Relaxed structures from a DFT study of N on O's site in amorphous Ga-Zn oxide (Ga:Zn = 1:1)

They can include metastable forms and reference structures, such as a clean host or a free molecule. Learned potentials proposed many of the starting structures, and made any amorphous part.

A periodic cell (Ga36NO89Zn36, charge -1), relaxed in HSE06:
162
Lattice="12.6973 0 0 0 12.6973 0 0 0 12.6973" pbc="T T T"
Ga 11.065 11.406 0.018
O 8.016 0.946 0.073
O 5.436 1.065 0.115
Zn 7.075 7.318 0.121
O 0.466 7.231 0.234
Zn 6.745 2.473 0.497
Zn 3.708 1.07 0.832
O 2.943 11.978 0.94
Ga 0.574 5.507 0.964
O 7.209 11.304 1.016
Zn 11.979 8.789 1.234
Ga 11.292 1.342 1.532
O 5.854 6.207 1.545
O 7.851 8.474 1.474
N 10.402 12.351 1.469
Ga 8.562 12.578 1.545
Zn 10.078 4.628 1.576
Zn 1.181 11.726 1.613
O 3.085 8.11 1.816
O 0.44 1.481 1.943
O 1.844 4.742 2.133
O 11.819 5.408 2.111
O 0.587 9.931 2.099
Zn 1.827 2.823 2.232
O 7.08 3.376 2.181
Ga 6.87 9.846 2.159
O 10.427 2.836 2.328
O 8.702 5.799 2.39
O 3.392 1.798 2.616
Ga 6.954 5.157 2.591
O 10.739 8.015 2.558
Zn 4.681 7.368 2.659
Ga 8.949 7.628 2.662
Ga 1.809 8.83 2.869
O 7.838 0.707 3.027
O 5.521 9.061 3.127
Ga 11.764 6.725 3.372
O 0.865 7.279 3.379
O 7.903 10.59 3.474
O 4.868 11.871 3.523
Ga 2.005 5.798 3.627
Ga 7.446 2.365 3.66
Ga 3.592 0.445 3.839
O 1.843 12.305 3.766
Zn 0.49 1.022 3.884
Zn 6.718 12.127 3.9
O 11.301 0.89 4.04
Ga 10.456 2.53 4.13
O 3.668 6.327 4.121
O 6.421 5.227 4.337
Zn 4.408 10.134 4.29
O 2.478 9.638 4.394
O 8.402 7.97 4.452
O 8.801 2.954 4.766
Zn 10.66 11.963 4.849
O 6.184 2.2 4.989
Ga 1.422 10.992 4.99
O 1.494 2.137 5.112
O 1.102 5.173 5.076
O 11.252 6.508 5.086
Ga 8.148 9.844 5.111
O 12.364 10.933 5.301
Zn 7.207 6.597 5.407
O 11.492 3.367 5.487
O 9.911 10.223 5.484
Zn 5.672 3.952 5.592
O 3.929 0.597 5.668
Ga 0.632 3.58 5.78
O 7.104 11.64 5.772
Zn 9.793 7.513 5.862
Ga 3.862 6.398 5.955
O 9.734 0.441 6.166
Zn 5.738 0.64 6.199
Zn 0.345 6.719 6.166
O 5.481 7.248 6.267
O 4.511 9.992 6.334
Zn 10.508 4.9 6.458
O 8.788 5.957 6.477
Ga 11.435 9.79 6.519
Zn 2.358 1.166 6.565
Zn 8.027 2.706 6.614
O 2.336 7.062 6.695
Zn 10.938 1.747 6.818
O 4.192 4.715 6.808
O 7.534 9.05 6.758
O 1.859 11.674 6.795
O 12.601 8.449 7.029
Ga 8.312 12.379 6.953
Ga 5.725 8.859 7.11
O 6.77 4.049 7.364
O 7.17 1.082 7.502
O 12.583 1.073 7.537
O 9.775 3.201 7.491
Ga 3.363 10.753 7.534
O 1.004 3.714 7.576
O 10.119 8.457 7.611
O 11.75 5.954 7.702
Ga 0.272 12.02 7.817
O 11.451 11.046 7.864
Zn 8.051 5.522 8.152
Ga 8.659 9.401 8.229
Zn 2.859 3.638 8.328
Ga 5.4 4.89 8.295
O 8.608 11.233 8.304
O 2.654 1.622 8.44
Ga 2.333 7.719 8.378
Ga 11.633 7.688 8.564
O 2.489 9.525 8.569
O 4.402 11.811 8.616
Zn 0.502 2.262 8.917
O 6.425 6.285 8.885
Zn 0.157 5.02 8.955
O 5.752 9.104 8.959
O 3.818 6.95 9.204
Ga 9.729 3.257 9.31
Ga 3.728 0.568 9.518
Zn 7.056 1.15 9.475
O 1.075 6.899 9.508
O 4.341 4.14 9.591
O 8.901 4.833 9.717
O 0.551 11.727 9.661
Zn 11.354 10.787 9.786
O 11.519 3.495 9.853
Ga 5.468 7.503 9.877
O 12.256 9.067 9.87
Zn 5.587 10.803 9.896
O 5.2 1.567 9.975
O 8.83 1.826 9.956
O 1.706 4.26 9.977
O 8.707 9.308 10.054
Zn 1.353 9.896 10.102
O 10.946 6.916 10.307
Zn 8.622 11.249 10.284
Zn 2.796 5.83 10.414
O 6.975 12.133 10.535
O 0.74 1.808 10.8
O 2.818 12.461 10.94
O 10.306 11.869 11.019
Ga 4.792 2.984 11.067
Ga 9.656 5.78 11.071
Zn 12.636 7.529 11.113
Ga 0.985 0.051 11.162
Ga 1.73 3.231 11.479
Zn 9.764 8.536 11.45
Zn 9.526 1.051 11.568
Ga 11.562 3.388 11.723
O 5.577 7.297 11.65
O 2.384 9.53 11.693
O 5.117 10.884 11.797
O 8.769 7.003 12.024
O 3.274 2.631 12.127
O 5.901 3.93 12.123
Ga 3.353 11.028 12.151
O 10.296 4.581 12.307
O 3.025 5.986 12.277
Ga 6.356 12.27 12.334
O 11.087 1.805 12.407
O 0.428 4.062 12.493
O 10.957 9.571 12.528
Zn 4.904 5.582 12.579
O 0.18 11.911 12.552
Zn 2.576 7.839 12.688
